Relaxed structures from a DFT study of Sb on Hf's site in HfZrO4 (Pc); polar orthorhombic phase, Hf and Zr in alternate (001) planes

They can include metastable forms, forms that only their symmetry keeps from distorting, and reference structures, such as a clean host or a free molecule. Many lattices were held, and may come from another functional. Learned potentials proposed many of the starting structures, and made any amorphous part.

A supercell with the defect (23 Hf, 96 O, 1 Sb and 24 Zr atoms, charge -2, net moment 1 μB), relaxed in HSE06:
144
Lattice="-5.2731 -10.1022 5.0861 -5.25 5.0511 -10.1482 5.2808 -5.0511 -10.1641" pbc="T T T"
Zr -0.135 -1.17 -17.779
O -1.385 -4.859 -16.479
O -1.386 0.195 -16.458
O -0.703 -2.19 -15.941
Hf -2.409 -6.206 -15.209
Hf 0.198 -3.876 -15.243
Hf -2.432 -1.165 -15.216
O -3.821 -5.227 -13.962
O -1.189 -4.863 -13.96
O -1.176 0.173 -13.956
O -3.803 -0.175 -13.947
O -4.527 -7.898 -13.4
O -1.919 -7.24 -13.422
O -4.558 -2.874 -13.418
O 0.696 -2.875 -13.441
O -1.929 -2.178 -13.418
Zr -2.763 -8.951 -12.674
Zr -5.432 -6.214 -12.676
Zr -0.153 -6.245 -12.69
Zr -2.788 -3.861 -12.677
Zr 2.462 -3.882 -12.711
Zr -0.147 -1.183 -12.697
Zr -2.788 1.214 -12.648
O 3.644 -5.06 -11.535
O -4.044 -10.281 -11.381
O -1.405 -9.924 -11.403
O -4.06 -5.229 -11.401
O 1.13 -5.206 -11.411
O -1.45 -4.881 -11.407
O -4.041 -0.217 -11.399
O -1.383 0.159 -11.419
O -3.346 -7.912 -10.864
O -0.725 -7.252 -10.869
O -5.973 -7.248 -10.89
O -3.351 -2.861 -10.862
O 1.938 -2.858 -10.872
O -5.981 -2.209 -10.865
O -0.718 -2.207 -10.891
O -3.26 2.046 -10.732
Hf 0.197 -8.918 -10.159
Hf -2.45 -1.17 -10.156
Hf -2.45 -11.286 -10.136
Hf -5.086 -8.921 -10.135
Hf -2.457 -6.235 -10.147
Hf 2.798 -6.246 -10.126
Hf -5.09 -3.878 -10.129
Hf 0.168 -3.871 -10.15
Hf -5.067 1.171 -10.114
O -3.825 -10.278 -8.878
O -1.193 -9.904 -8.903
O -3.823 -5.233 -8.885
O 1.394 -5.246 -8.889
O -6.458 -4.907 -8.896
O -1.203 -4.867 -8.889
O -3.827 -0.223 -8.869
O -6.45 0.16 -8.864
O -1.187 0.164 -8.906
O 3.956 -4.917 -8.82
O 0.708 -7.911 -8.351
O -7.162 -7.25 -8.362
O 0.718 -2.871 -8.361
O -1.916 -2.191 -8.366
O -1.938 -12.253 -8.316
O -4.546 -7.913 -8.348
O 3.35 -7.272 -8.336
O -1.921 -7.216 -8.339
O -4.553 -2.897 -8.33
O -7.175 -2.196 -8.335
O -4.568 2.145 -8.287
Zr -0.141 -11.255 -7.648
Zr -2.785 -8.904 -7.614
Zr 2.49 -8.92 -7.604
Zr -5.409 -6.211 -7.603
Zr -0.147 -6.22 -7.604
Zr -8.132 -3.951 -7.556
Zr -2.768 -3.868 -7.604
Zr 2.483 -3.883 -7.626
Zr -5.426 -1.216 -7.591
Zr -0.146 -1.186 -7.62
Zr -2.792 1.168 -7.612
O -8.953 -5.617 -6.436
O -1.402 0.174 -6.357
O -4.038 -10.287 -6.338
O 1.235 -10.273 -6.342
O -1.413 -9.861 -6.344
O -3.986 -5.255 -6.329
O 1.234 -5.223 -6.324
O -1.387 -4.857 -6.328
O -6.544 -4.825 -6.308
O -4.036 -0.182 -6.324
O -0.695 -12.136 -5.781
O -3.341 -7.912 -5.789
O 1.914 -7.9 -5.787
O -5.964 -7.268 -5.817
O -0.704 -7.235 -5.79
O -3.34 -2.853 -5.805
O -8.552 -2.837 -5.785
O 1.919 -2.848 -5.801
O -0.708 -2.196 -5.819
O -3.342 2.184 -5.769
O -5.947 -2.159 -5.739
Sb 0.207 -13.828 -5.082
Hf -2.462 -11.259 -5.086
Hf -5.081 -8.937 -5.076
Hf 0.181 -8.924 -5.081
Hf -2.435 -6.224 -5.073
Hf -5.057 -3.881 -5.071
Hf -2.428 -1.174 -5.058
Hf -7.651 -6.254 -5.043
Hf 0.204 -3.841 -5.033
O -3.835 -10.279 -3.827
O -1.208 -9.906 -3.815
O -3.801 -5.221 -3.808
O -6.424 -4.89 -3.786
O -1.177 -4.882 -3.807
O -3.849 -0.204 -3.809
O -1.229 0.237 -3.848
O -9.025 -5.309 -3.722
O -1.931 -12.275 -3.285
O -4.556 -7.92 -3.291
O -1.927 -7.229 -3.275
O -1.901 -2.211 -3.321
O -7.153 -7.27 -3.209
O -4.559 -2.876 -3.246
O 0.731 -2.862 -3.243
Zr -2.796 -8.911 -2.545
Zr -5.406 -6.247 -2.501
Zr -0.159 -6.234 -2.524
Zr -2.766 -3.854 -2.532
Zr -0.126 -1.084 -2.454
O -4.049 -10.275 -1.296
O -1.428 -9.916 -1.26
O -4.056 -5.227 -1.244
O -1.424 -4.881 -1.242
O -3.366 -7.89 -0.766
O -5.998 -7.234 -0.697
O -3.366 -2.85 -0.73
O -0.692 -2.199 -0.644
Hf -2.461 -11.277 0.01
Hf -5.093 -8.925 -0.003
Hf -2.457 -6.257 0.045
O -3.87 -10.277 1.184
O -3.83 -5.192 1.264
O -4.559 -7.828 1.718
